Relaxed structures from a DFT study of these cases:
- a 2-atom Rh cluster on fluorinated α-Al2O3(0001), with 15.3 bridging F per nm²
- a single Rh adatom on fluorinated α-Al2O3(0001), with 15.3 bridging F per nm²
- a 3-atom Rh cluster on fluorinated α-Al2O3(0001), with 15.3 bridging F per nm²
- a 4-atom Rh cluster on fluorinated α-Al2O3(0001), with 15.3 bridging F per nm²
- a 5-atom Rh cluster on fluorinated α-Al2O3(0001), with 15.3 bridging F per nm²
- a 6-atom Rh cluster on fluorinated α-Al2O3(0001), with 15.3 bridging F per nm²

They can include metastable forms and reference structures, such as a clean host or a free molecule. Learned potentials proposed many of the starting structures, and made any amorphous part.

A slab (Al42F42O42Rh4, net moment 4 μB), relaxed in r2SCAN+rVV10 with the first 28 atoms held:
130
Lattice="12.5758 0 0 -6.2879 10.891 0 0 0 24.8" pbc="T T F"
F 10.911 0.64 2
F 1.388 1.123 2
F 3.873 1.349 2
F 6.419 2.195 2
F 9.472 2.679 2
F -0.618 2.905 2
F 1.928 3.751 2
F 4.981 4.235 2
F 7.466 4.461 2
F -2.564 5.307 2
F 0.489 5.791 2
F 2.975 6.017 2
F 5.521 6.863 2
F -4.002 7.347 2
F -1.516 7.573 2
F 1.03 8.419 2
F 4.082 8.903 2
F 6.568 9.129 2
F -3.462 9.975 2
F -0.409 10.458 2
F 2.077 10.684 2
Al 5.39 1.037 2.824
Al 0.899 2.593 2.824
Al 8.984 4.149 2.824
Al 4.492 5.705 2.824
Al 0.001 7.261 2.824
Al -4.49 8.817 2.824
Al 3.594 10.373 2.824
Al 2.696 0.518 3.152
Al 10.78 2.075 3.151
Al 6.289 3.63 3.151
Al 1.797 5.186 3.151
Al -2.694 6.743 3.151
Al 5.391 8.298 3.15
Al 0.898 9.854 3.151
O 4.28 0.077 4.067
O 6.778 0.555 4.066
O 9.605 0.924 4.066
O -0.212 1.633 4.065
O 2.285 2.112 4.065
O 5.115 2.48 4.065
O 7.873 3.188 4.066
O 10.37 3.667 4.066
O 0.622 4.036 4.066
O 3.382 4.745 4.066
O 5.879 5.223 4.066
O 8.707 5.59 4.066
O -1.11 6.3 4.066
O 1.388 6.778 4.065
O 4.216 7.147 4.066
O 6.974 7.856 4.065
O -3.104 8.334 4.066
O -0.276 8.703 4.067
O 2.484 9.413 4.066
O 4.981 9.892 4.066
O -4.768 10.259 4.065
Al 0.002 0.001 4.879
Al 8.084 1.555 4.878
Al 3.594 3.111 4.879
Al -0.898 4.668 4.879
Al 7.187 6.224 4.878
Al 2.695 7.779 4.878
Al -1.797 9.335 4.887
Al 5.388 1.036 5.426
Al 0.899 2.594 5.425
Al 8.983 4.148 5.425
Al 4.492 5.705 5.425
Al 0 7.262 5.425
Al -4.49 8.817 5.425
Al 3.596 10.373 5.424
O 8.363 0.113 6.239
O 11.188 0.483 6.242
O 1.111 0.961 6.237
O 3.868 1.675 6.235
O 6.697 2.037 6.242
O 9.197 2.517 6.242
O -0.621 3.226 6.242
O 2.205 3.599 6.238
O 4.706 4.074 6.242
O 7.462 4.778 6.241
O -2.285 5.15 6.241
O 0.214 5.629 6.242
O 2.972 6.336 6.241
O 5.799 6.706 6.242
O 8.295 7.181 6.238
O -1.519 7.892 6.242
O 1.312 8.261 6.237
O 3.809 8.74 6.241
O 6.564 9.447 6.24
O -3.184 9.816 6.238
O -0.682 10.294 6.241
Al 2.694 0.521 7.161
Al 10.781 2.075 7.163
Al 6.287 3.629 7.163
Al 1.797 5.187 7.162
Al -2.695 6.742 7.156
Al 5.392 8.299 7.162
Al 0.901 9.853 7.155
Al 0.002 0 7.474
Al 8.085 1.555 7.473
Al 3.591 3.111 7.475
Al -0.898 4.669 7.474
Al 7.187 6.222 7.473
Al 2.698 7.779 7.471
Al -1.8 9.34 7.493
F 7.063 0.395 8.312
F 9.599 1.245 8.313
F -0.486 1.468 8.312
F 2.551 1.964 8.301
F 5.106 2.8 8.313
F 7.596 3.019 8.315
F -1.925 3.514 8.311
F 0.616 4.359 8.313
F 3.107 4.581 8.311
F 6.16 5.067 8.313
F 8.701 5.909 8.31
F -1.386 6.136 8.313
F 1.667 6.628 8.311
F 4.211 7.467 8.311
F 6.703 7.69 8.312
F -2.838 8.172 8.298
F -0.268 9.002 8.298
F 2.211 9.246 8.31
F 5.264 9.735 8.313
F -4.772 10.576 8.304
F -2.272 10.831 8.28
Rh -1.27 9.089 11.172
Rh 5.38 0.483 11.322
Rh -3.528 9.441 11.464
Rh 3.101 0.818 11.646

A slab (Al42F42O42Rh4, net moment 6 μB), relaxed in r2SCAN+rVV10 with the first 28 atoms held:
130
Lattice="12.5758 0 0 -6.2879 10.891 0 0 0 24.8" pbc="T T F"
F 10.911 0.64 2
F 1.388 1.123 2
F 3.873 1.349 2
F 6.419 2.195 2
F 9.472 2.679 2
F -0.618 2.905 2
F 1.928 3.751 2
F 4.981 4.235 2
F 7.466 4.461 2
F -2.564 5.307 2
F 0.489 5.791 2
F 2.975 6.017 2
F 5.521 6.863 2
F -4.002 7.347 2
F -1.516 7.573 2
F 1.03 8.419 2
F 4.082 8.903 2
F 6.568 9.129 2
F -3.462 9.975 2
F -0.409 10.458 2
F 2.077 10.684 2
Al 5.39 1.037 2.824
Al 0.899 2.593 2.824
Al 8.984 4.149 2.824
Al 4.492 5.705 2.824
Al 0.001 7.261 2.824
Al -4.49 8.817 2.824
Al 3.594 10.373 2.824
Al 2.696 0.519 3.153
Al 10.78 2.075 3.152
Al 6.288 3.63 3.153
Al 1.797 5.186 3.152
Al -2.693 6.742 3.152
Al 5.391 8.298 3.152
Al 0.899 9.854 3.152
O 4.28 0.076 4.066
O 6.778 0.556 4.066
O 9.604 0.924 4.066
O -0.212 1.632 4.066
O 2.286 2.112 4.066
O 5.113 2.48 4.065
O 7.873 3.188 4.066
O 10.371 3.667 4.065
O 0.622 4.035 4.066
O 3.382 4.744 4.066
O 5.88 5.224 4.067
O 8.707 5.591 4.066
O -1.109 6.299 4.064
O 1.389 6.779 4.066
O 4.215 7.148 4.067
O 6.974 7.856 4.066
O -3.103 8.336 4.066
O -0.275 8.703 4.065
O 2.483 9.412 4.066
O 4.981 9.892 4.065
O -4.768 10.259 4.065
Al 0.001 0 4.878
Al 8.084 1.556 4.882
Al 3.594 3.112 4.882
Al -0.897 4.667 4.88
Al 7.187 6.223 4.882
Al 2.695 7.78 4.881
Al -1.794 9.335 4.883
Al 5.39 1.037 5.426
Al 0.9 2.593 5.426
Al 8.983 4.148 5.425
Al 4.492 5.704 5.427
Al 0.004 7.261 5.424
Al -4.49 8.817 5.424
Al 3.591 10.375 5.424
O 8.361 0.114 6.242
O 11.187 0.483 6.242
O 1.113 0.96 6.244
O 3.869 1.669 6.241
O 6.697 2.039 6.242
O 9.197 2.518 6.242
O -0.621 3.224 6.242
O 2.206 3.594 6.242
O 4.705 4.072 6.242
O 7.462 4.78 6.241
O -2.282 5.149 6.238
O 0.215 5.629 6.243
O 2.973 6.337 6.242
O 5.8 6.706 6.246
O 8.296 7.183 6.239
O -1.516 7.892 6.236
O 1.309 8.262 6.241
O 3.805 8.743 6.239
O 6.564 9.448 6.24
O -3.184 9.818 6.241
O -0.684 10.296 6.242
Al -2.691 6.741 7.148
Al 5.383 8.301 7.148
Al 2.698 0.518 7.163
Al 10.778 2.077 7.165
Al 6.287 3.63 7.166
Al 1.798 5.186 7.165
Al 0.899 9.854 7.164
Al -0.003 0.005 7.472
Al 8.084 1.556 7.478
Al 3.593 3.11 7.479
Al -0.895 4.667 7.476
Al 7.192 6.218 7.482
Al 2.694 7.779 7.478
Al -1.794 9.337 7.482
F 7.054 0.4 8.31
F 9.599 1.243 8.31
F -0.486 1.47 8.31
F 2.56 1.954 8.308
F 5.107 2.796 8.311
F 7.599 3.025 8.31
F -1.928 3.516 8.311
F 0.617 4.354 8.312
F 3.108 4.58 8.311
F 6.158 5.069 8.311
F 8.713 5.896 8.3
F -1.384 6.136 8.314
F 1.667 6.624 8.312
F 4.215 7.468 8.305
F 6.708 7.705 8.305
F -2.831 8.173 8.284
F -0.279 9.018 8.309
F 2.212 9.25 8.309
F 5.265 9.734 8.313
F -4.779 10.568 8.313
F -2.284 10.806 8.309
Rh 7.517 8.732 10.591
Rh -3.083 7.028 11.212
Rh -3.202 9.296 12.035
Rh 7.582 7.434 12.629

A slab (Al42F42O42Rh4, net moment 6 μB), relaxed in r2SCAN+rVV10 with the first 28 atoms held:
130
Lattice="12.5758 0 0 -6.2879 10.891 0 0 0 24.8" pbc="T T F"
F 10.911 0.64 2
F 1.388 1.123 2
F 3.873 1.349 2
F 6.419 2.195 2
F 9.472 2.679 2
F -0.618 2.905 2
F 1.928 3.751 2
F 4.981 4.235 2
F 7.466 4.461 2
F -2.564 5.307 2
F 0.489 5.791 2
F 2.975 6.017 2
F 5.521 6.863 2
F -4.002 7.347 2
F -1.516 7.573 2
F 1.03 8.419 2
F 4.082 8.903 2
F 6.568 9.129 2
F -3.462 9.975 2
F -0.409 10.458 2
F 2.077 10.684 2
Al 5.39 1.037 2.824
Al 0.899 2.593 2.824
Al 8.984 4.149 2.824
Al 4.492 5.705 2.824
Al 0.001 7.261 2.824
Al -4.49 8.817 2.824
Al 3.594 10.373 2.824
Al 2.696 0.519 3.152
Al 10.78 2.075 3.152
Al 6.289 3.631 3.152
Al 1.797 5.186 3.152
Al -2.694 6.742 3.152
Al 5.391 8.298 3.152
Al 0.899 9.854 3.152
O 4.279 0.077 4.066
O 6.777 0.557 4.064
O 9.605 0.924 4.065
O -0.212 1.631 4.066
O 2.286 2.111 4.065
O 5.113 2.48 4.066
O 7.873 3.188 4.066
O 10.372 3.668 4.065
O 0.621 4.035 4.065
O 3.381 4.744 4.066
O 5.88 5.223 4.065
O 8.707 5.591 4.066
O -1.11 6.3 4.065
O 1.389 6.78 4.067
O 4.215 7.146 4.066
O 6.976 7.856 4.065
O -3.102 8.336 4.065
O -0.276 8.704 4.066
O 2.483 9.412 4.066
O 4.982 9.892 4.065
O -4.767 10.259 4.066
Al 8.085 1.556 4.88
Al 3.593 3.111 4.881
Al -0.898 4.668 4.88
Al 7.187 6.223 4.881
Al 2.697 7.781 4.884
Al -1.796 9.336 4.882
Al -6.287 10.889 4.882
Al 5.389 1.041 5.425
Al 0.897 2.589 5.424
Al 8.983 4.149 5.426
Al 4.493 5.705 5.426
Al 0.002 7.262 5.425
Al -4.489 8.816 5.426
Al 3.594 10.373 5.425
O 8.359 0.118 6.236
O 11.188 0.481 6.243
O 1.112 0.959 6.242
O 3.87 1.67 6.243
O 6.696 2.043 6.241
O 9.198 2.517 6.242
O -0.621 3.223 6.243
O 2.204 3.589 6.238
O 4.703 4.074 6.243
O 7.464 4.78 6.242
O -2.285 5.15 6.242
O 0.213 5.626 6.236
O 2.968 6.335 6.244
O 5.803 6.705 6.236
O 8.302 7.184 6.241
O -1.517 7.893 6.243
O 1.31 8.261 6.246
O 3.808 8.739 6.238
O 6.566 9.448 6.242
O -3.182 9.817 6.243
O -0.686 10.298 6.238
Al 1.794 5.176 7.142
Al 0.895 9.861 7.15
Al 2.696 0.518 7.165
Al 10.78 2.073 7.163
Al 6.288 3.634 7.166
Al -2.692 6.744 7.164
Al 5.394 8.295 7.158
Al 8.083 1.561 7.475
Al 3.594 3.113 7.48
Al -0.901 4.665 7.475
Al 7.19 6.225 7.478
Al 2.702 7.78 7.486
Al -1.792 9.335 7.481
Al -6.288 10.889 7.479
F 7.059 0.402 8.309
F 9.596 1.239 8.312
F -0.487 1.466 8.312
F 2.564 1.958 8.311
F 5.108 2.801 8.313
F 7.6 3.028 8.311
F -1.928 3.51 8.311
F 0.616 4.357 8.31
F 3.097 4.585 8.308
F 6.158 5.072 8.31
F 8.705 5.91 8.31
F -1.377 6.136 8.31
F 1.643 6.619 8.3
F 4.224 7.446 8.288
F 6.709 7.698 8.304
F -2.821 8.18 8.312
F -0.269 9.024 8.304
F 2.238 9.286 8.283
F 5.253 9.734 8.311
F -4.773 10.576 8.311
F -2.279 10.806 8.311
Rh 1.848 6.753 10.897
Rh 2.907 9.209 10.886
Rh 3.83 7.357 12.145
Rh 1.452 8.389 12.637

A slab (Al42F42O42Rh4, net moment 4 μB), relaxed in PBEsol with the first 28 atoms held:
130
Lattice="12.5758 0 0 -6.2879 10.891 0 0 0 24.8" pbc="T T F"
F 10.911 0.64 2
F 1.388 1.123 2
F 3.873 1.349 2
F 6.419 2.195 2
F 9.472 2.679 2
F -0.618 2.905 2
F 1.928 3.751 2
F 4.981 4.235 2
F 7.466 4.461 2
F -2.564 5.307 2
F 0.489 5.791 2
F 2.975 6.017 2
F 5.521 6.863 2
F -4.002 7.347 2
F -1.516 7.573 2
F 1.03 8.419 2
F 4.082 8.903 2
F 6.568 9.129 2
F -3.462 9.975 2
F -0.409 10.458 2
F 2.077 10.684 2
Al 5.39 1.037 2.824
Al 0.899 2.593 2.824
Al 8.984 4.149 2.824
Al 4.492 5.705 2.824
Al 0.001 7.261 2.824
Al -4.49 8.817 2.824
Al 3.594 10.373 2.824
Al 2.696 0.519 3.168
Al 10.78 2.075 3.168
Al 6.289 3.63 3.167
Al 1.796 5.186 3.168
Al -2.693 6.742 3.168
Al 5.39 8.298 3.167
Al 0.899 9.854 3.167
O 4.28 0.077 4.08
O 6.777 0.556 4.079
O 9.605 0.923 4.079
O -0.211 1.633 4.08
O 2.285 2.112 4.079
O 5.114 2.479 4.079
O 7.873 3.189 4.079
O 10.37 3.668 4.08
O 0.622 4.034 4.08
O 3.382 4.745 4.079
O 5.879 5.224 4.079
O 8.707 5.591 4.079
O -1.109 6.301 4.08
O 1.387 6.779 4.079
O 4.216 7.147 4.079
O 6.975 7.857 4.079
O -3.104 8.336 4.079
O -0.275 8.702 4.079
O 2.484 9.413 4.08
O 4.98 9.891 4.08
O -4.767 10.258 4.08
Al 0.001 0 4.902
Al 8.085 1.557 4.902
Al 3.593 3.112 4.902
Al -0.898 4.668 4.911
Al 7.188 6.224 4.902
Al 2.695 7.779 4.903
Al -1.795 9.335 4.904
Al 5.39 1.037 5.438
Al 0.898 2.595 5.439
Al 8.985 4.15 5.439
Al 4.492 5.705 5.438
Al 0 7.26 5.44
Al -4.49 8.817 5.439
Al 3.593 10.372 5.439
O 8.36 0.113 6.265
O 11.189 0.483 6.265
O 1.113 0.961 6.265
O 3.869 1.669 6.265
O 6.698 2.039 6.265
O 9.196 2.515 6.263
O -0.622 3.225 6.267
O 2.209 3.595 6.263
O 4.707 4.072 6.264
O 7.462 4.78 6.264
O -2.285 5.15 6.266
O 0.215 5.627 6.265
O 2.971 6.337 6.264
O 5.8 6.707 6.265
O 8.298 7.183 6.263
O -1.522 7.895 6.262
O 1.308 8.263 6.265
O 3.808 8.739 6.265
O 6.564 9.449 6.265
O -3.183 9.821 6.264
O -0.684 10.296 6.265
Al 2.696 0.519 7.189
Al 10.78 2.076 7.187
Al 6.289 3.631 7.189
Al 1.797 5.186 7.19
Al -2.693 6.743 7.193
Al 5.39 8.298 7.19
Al 0.898 9.853 7.191
Al 0.001 0 7.504
Al 8.085 1.555 7.504
Al 3.595 3.112 7.504
Al -0.898 4.672 7.522
Al 7.187 6.224 7.503
Al 2.694 7.779 7.506
Al -1.796 9.335 7.508
F -1.935 3.509 8.349
F 0.625 4.343 8.346
F -1.379 6.153 8.339
F -2.836 8.184 8.346
F 7.055 0.401 8.352
F 9.601 1.24 8.35
F -0.486 1.469 8.353
F 2.564 1.957 8.352
F 5.111 2.797 8.351
F 7.6 3.025 8.352
F 3.112 4.582 8.351
F 6.158 5.067 8.352
F 8.7 5.908 8.35
F 1.667 6.622 8.35
F 4.211 7.466 8.352
F 6.7 7.694 8.352
F -0.279 9.023 8.35
F 2.211 9.251 8.351
F 5.259 9.736 8.352
F -4.772 10.579 8.352
F -2.282 10.807 8.352
Rh -2.734 5.088 11.722
Rh -0.583 4.3 11.809
Rh 0.163 6.402 12.34
Rh -1.99 7.187 12.262

A slab (Al42F42O42Rh4, net moment 4 μB), relaxed in rev-vdW-DF2 with the first 28 atoms held:
130
Lattice="12.5758 0 0 -6.2879 10.891 0 0 0 24.8" pbc="T T F"
F 10.911 0.64 2
F 1.388 1.123 2
F 3.873 1.349 2
F 6.419 2.195 2
F 9.472 2.679 2
F -0.618 2.905 2
F 1.928 3.751 2
F 4.981 4.235 2
F 7.466 4.461 2
F -2.564 5.307 2
F 0.489 5.791 2
F 2.975 6.017 2
F 5.521 6.863 2
F -4.002 7.347 2
F -1.516 7.573 2
F 1.03 8.419 2
F 4.082 8.903 2
F 6.568 9.129 2
F -3.462 9.975 2
F -0.409 10.458 2
F 2.077 10.684 2
Al 5.39 1.037 2.824
Al 0.899 2.593 2.824
Al 8.984 4.149 2.824
Al 4.492 5.705 2.824
Al 0.001 7.261 2.824
Al -4.49 8.817 2.824
Al 3.594 10.373 2.824
Al 2.696 0.519 3.177
Al 10.78 2.075 3.177
Al 6.289 3.63 3.176
Al 1.796 5.186 3.177
Al -2.693 6.742 3.177
Al 5.39 8.298 3.176
Al 0.899 9.854 3.177
O 4.28 0.076 4.09
O 6.779 0.556 4.09
O 9.605 0.924 4.09
O -0.212 1.632 4.09
O 2.287 2.111 4.09
O 5.114 2.48 4.091
O 7.872 3.188 4.09
O 10.371 3.667 4.09
O 0.622 4.035 4.091
O 3.382 4.744 4.09
O 5.88 5.224 4.09
O 8.706 5.592 4.089
O -1.11 6.3 4.091
O 1.389 6.779 4.09
O 4.216 7.148 4.09
O 6.973 7.856 4.09
O -3.104 8.336 4.09
O -0.275 8.704 4.089
O 2.483 9.412 4.091
O 4.981 9.89 4.091
O -4.768 10.26 4.09
Al 0.001 0 4.917
Al 8.086 1.556 4.917
Al 3.593 3.112 4.917
Al -0.898 4.668 4.925
Al 7.188 6.224 4.915
Al 2.695 7.778 4.918
Al -1.795 9.335 4.919
Al 5.391 1.037 5.457
Al 0.898 2.595 5.457
Al 8.984 4.149 5.456
Al 4.493 5.705 5.456
Al 0 7.26 5.457
Al -4.49 8.818 5.457
Al 3.593 10.371 5.457
O 8.359 0.11 6.287
O 11.188 0.484 6.286
O 1.114 0.961 6.288
O 3.869 1.668 6.287
O 6.697 2.041 6.288
O 9.197 2.514 6.284
O -0.624 3.223 6.287
O 2.209 3.596 6.284
O 4.709 4.072 6.286
O 7.46 4.778 6.284
O -2.286 5.152 6.283
O 0.217 5.626 6.285
O 2.971 6.335 6.285
O 5.798 6.708 6.287
O 8.3 7.182 6.283
O -1.523 7.896 6.28
O 1.307 8.264 6.287
O 3.809 8.739 6.288
O 6.563 9.447 6.287
O -3.185 9.823 6.285
O -0.683 10.297 6.288
Al 2.696 0.519 7.215
Al 10.779 2.075 7.21
Al 6.289 3.631 7.214
Al 1.798 5.186 7.212
Al -2.692 6.744 7.212
Al 5.389 8.298 7.216
Al 0.897 9.853 7.217
Al 0.001 0.001 7.536
Al 8.085 1.554 7.535
Al 3.595 3.112 7.535
Al 7.186 6.224 7.531
Al 2.694 7.778 7.537
Al -1.797 9.334 7.538
Al -0.898 4.673 7.553
F 7.043 0.405 8.383
F 9.603 1.226 8.38
F -0.476 1.479 8.383
F 2.552 1.963 8.382
F 5.113 2.785 8.381
F 7.612 3.034 8.383
F -1.952 3.514 8.373
F 0.629 4.328 8.372
F 3.122 4.591 8.38
F 6.146 5.073 8.382
F 8.703 5.89 8.376
F -1.367 6.168 8.357
F 1.653 6.625 8.379
F 4.213 7.452 8.382
F 6.712 7.701 8.382
F -2.852 8.189 8.371
F -0.279 9.007 8.38
F 2.22 9.257 8.382
F 5.247 9.741 8.382
F -4.77 10.566 8.383
F -2.272 10.814 8.382
Rh -2.841 5.165 11.501
Rh -0.662 4.377 11.597
Rh -2.074 7.313 11.922
Rh 0.1 6.523 12.018

A slab (Al42F42O42Rh4, net moment 6 μB), relaxed in PBEsol with the first 28 atoms held:
130
Lattice="12.5758 0 0 -6.2879 10.891 0 0 0 24.8" pbc="T T F"
F 10.911 0.64 2
F 1.388 1.123 2
F 3.873 1.349 2
F 6.419 2.195 2
F 9.472 2.679 2
F -0.618 2.905 2
F 1.928 3.751 2
F 4.981 4.235 2
F 7.466 4.461 2
F -2.564 5.307 2
F 0.489 5.791 2
F 2.975 6.017 2
F 5.521 6.863 2
F -4.002 7.347 2
F -1.516 7.573 2
F 1.03 8.419 2
F 4.082 8.903 2
F 6.568 9.129 2
F -3.462 9.975 2
F -0.409 10.458 2
F 2.077 10.684 2
Al 5.39 1.037 2.824
Al 0.899 2.593 2.824
Al 8.984 4.149 2.824
Al 4.492 5.705 2.824
Al 0.001 7.261 2.824
Al -4.49 8.817 2.824
Al 3.594 10.373 2.824
Al 2.696 0.519 3.168
Al 10.78 2.074 3.167
Al 6.289 3.631 3.168
Al 1.797 5.187 3.167
Al -2.694 6.742 3.167
Al 5.39 8.298 3.168
Al 0.899 9.854 3.168
O 4.28 0.077 4.079
O 6.777 0.556 4.079
O 9.605 0.923 4.079
O -0.211 1.633 4.08
O 2.286 2.112 4.079
O 5.113 2.479 4.079
O 7.874 3.189 4.079
O 10.37 3.668 4.079
O 0.623 4.035 4.079
O 3.381 4.745 4.08
O 5.878 5.224 4.08
O 8.707 5.59 4.079
O -1.109 6.301 4.079
O 1.387 6.779 4.081
O 4.215 7.146 4.081
O 6.975 7.856 4.079
O -3.103 8.336 4.079
O -0.275 8.702 4.081
O 2.483 9.412 4.08
O 4.98 9.891 4.079
O -4.767 10.258 4.079
Al 0.001 -0.001 4.904
Al 8.085 1.556 4.902
Al 3.594 3.112 4.903
Al -0.898 4.668 4.902
Al 7.187 6.223 4.904
Al 2.695 7.78 4.908
Al -1.796 9.336 4.905
Al 5.39 1.038 5.438
Al 0.898 2.592 5.438
Al 8.983 4.149 5.439
Al 4.492 5.706 5.44
Al 0.001 7.262 5.439
Al -4.491 8.816 5.439
Al 3.593 10.372 5.439
O 8.358 0.117 6.26
O 11.189 0.483 6.265
O 1.112 0.96 6.265
O 3.868 1.669 6.264
O 6.697 2.04 6.264
O 9.198 2.516 6.265
O -0.622 3.224 6.265
O 2.206 3.594 6.263
O 4.704 4.073 6.266
O 7.462 4.781 6.264
O -2.284 5.151 6.264
O 0.215 5.626 6.264
O 2.969 6.337 6.27
O 5.802 6.706 6.263
O 8.3 7.183 6.264
O -1.521 7.892 6.264
O 1.309 8.259 6.27
O 3.808 8.738 6.264
O 6.564 9.449 6.264
O -3.183 9.817 6.265
O -0.684 10.296 6.264
Al 2.696 0.517 7.19
Al 10.78 2.074 7.19
Al 6.288 3.632 7.19
Al 1.797 5.182 7.182
Al -2.694 6.743 7.191
Al 5.392 8.297 7.19
Al 0.898 9.856 7.188
Al 0.001 -0.001 7.506
Al 8.083 1.557 7.505
Al 3.594 3.111 7.507
Al -0.9 4.667 7.505
Al 7.188 6.224 7.507
Al 2.699 7.784 7.517
Al -1.794 9.335 7.509
F 7.046 0.406 8.345
F 3.105 4.583 8.35
F 6.156 5.068 8.349
F 4.22 7.455 8.343
F 6.705 7.696 8.348
F -2.828 8.18 8.349
F -0.276 9.023 8.349
F 2.218 9.269 8.337
F 9.599 1.24 8.353
F -0.487 1.469 8.352
F 2.561 1.956 8.35
F 5.11 2.799 8.351
F 7.598 3.027 8.351
F -1.928 3.51 8.352
F 0.618 4.354 8.351
F 8.705 5.908 8.35
F -1.382 6.136 8.352
F 1.66 6.62 8.36
F 5.257 9.736 8.351
F -4.771 10.577 8.351
F -2.282 10.806 8.35
Rh 1.924 6.991 11.221
Rh 3.06 9.491 11.606
Rh 3.667 7.504 12.75
Rh 1.197 8.619 12.789

A slab (Al42F42O42Rh4, net moment 6 μB), relaxed in rev-vdW-DF2 with the first 28 atoms held:
130
Lattice="12.5758 0 0 -6.2879 10.891 0 0 0 24.8" pbc="T T F"
F 10.911 0.64 2
F 1.388 1.123 2
F 3.873 1.349 2
F 6.419 2.195 2
F 9.472 2.679 2
F -0.618 2.905 2
F 1.928 3.751 2
F 4.981 4.235 2
F 7.466 4.461 2
F -2.564 5.307 2
F 0.489 5.791 2
F 2.975 6.017 2
F 5.521 6.863 2
F -4.002 7.347 2
F -1.516 7.573 2
F 1.03 8.419 2
F 4.082 8.903 2
F 6.568 9.129 2
F -3.462 9.975 2
F -0.409 10.458 2
F 2.077 10.684 2
Al 5.39 1.037 2.824
Al 0.899 2.593 2.824
Al 8.984 4.149 2.824
Al 4.492 5.705 2.824
Al 0.001 7.261 2.824
Al -4.49 8.817 2.824
Al 3.594 10.373 2.824
Al 2.696 0.519 3.176
Al 10.78 2.075 3.176
Al 6.289 3.63 3.176
Al 1.797 5.186 3.176
Al -2.694 6.742 3.176
Al 5.391 8.298 3.176
Al 0.899 9.854 3.176
O 4.279 0.077 4.09
O 6.777 0.556 4.089
O 9.606 0.925 4.089
O -0.212 1.633 4.091
O 2.287 2.111 4.09
O 5.113 2.48 4.09
O 7.873 3.188 4.09
O 10.372 3.668 4.09
O 0.622 4.035 4.09
O 3.381 4.744 4.09
O 5.88 5.222 4.091
O 8.707 5.592 4.091
O -1.11 6.3 4.09
O 1.389 6.779 4.09
O 4.216 7.147 4.089
O 6.975 7.856 4.09
O -3.102 8.335 4.09
O -0.276 8.703 4.09
O 2.483 9.412 4.09
O 4.982 9.892 4.089
O -4.767 10.259 4.091
Al 0.001 -0.001 4.918
Al 8.085 1.556 4.916
Al 3.594 3.112 4.918
Al -0.897 4.668 4.917
Al 7.187 6.224 4.918
Al 2.697 7.78 4.918
Al -1.796 9.336 4.919
Al 5.389 1.039 5.457
Al 0.899 2.591 5.456
Al 8.984 4.149 5.458
Al 4.493 5.705 5.457
Al 0.001 7.261 5.457
Al -4.49 8.816 5.458
Al 3.595 10.373 5.456
O 8.359 0.117 6.279
O 11.188 0.484 6.287
O 1.115 0.959 6.287
O 3.868 1.669 6.287
O 6.697 2.043 6.285
O 9.2 2.516 6.288
O -0.622 3.223 6.288
O 2.205 3.595 6.285
O 4.707 4.073 6.287
O 7.462 4.779 6.287
O -2.284 5.152 6.288
O 0.217 5.626 6.285
O 2.968 6.335 6.287
O 5.801 6.708 6.285
O 8.302 7.183 6.287
O -1.521 7.89 6.286
O 1.309 8.26 6.286
O 3.813 8.737 6.28
O 6.564 9.448 6.287
O -3.183 9.821 6.286
O -0.682 10.295 6.284
Al 2.696 0.518 7.218
Al 10.78 2.073 7.216
Al 6.288 3.632 7.217
Al 1.799 5.182 7.207
Al -2.693 6.743 7.217
Al 5.392 8.297 7.216
Al 0.899 9.856 7.207
Al 8.083 1.558 7.534
Al 3.594 3.112 7.539
Al -0.898 4.666 7.535
Al 7.189 6.224 7.538
Al 2.702 7.783 7.539
Al -1.793 9.336 7.539
Al -6.287 10.89 7.538
F 2.238 9.282 8.349
F 7.04 0.407 8.376
F 9.6 1.227 8.384
F -0.476 1.477 8.382
F 2.549 1.962 8.38
F 5.113 2.785 8.38
F 7.61 3.035 8.381
F -1.94 3.515 8.381
F 0.62 4.346 8.383
F 3.115 4.593 8.379
F 6.145 5.073 8.38
F 8.708 5.896 8.38
F -1.367 6.146 8.383
F 1.648 6.629 8.382
F 4.219 7.445 8.373
F 6.716 7.704 8.378
F -2.837 8.185 8.381
F -0.27 9.003 8.371
F 5.243 9.741 8.38
F -4.768 10.563 8.382
F -2.269 10.814 8.38
Rh 1.181 7.39 11.095
Rh 2.516 9.878 11.419
Rh 3.182 7.779 12.37
Rh 0.791 8.998 12.83
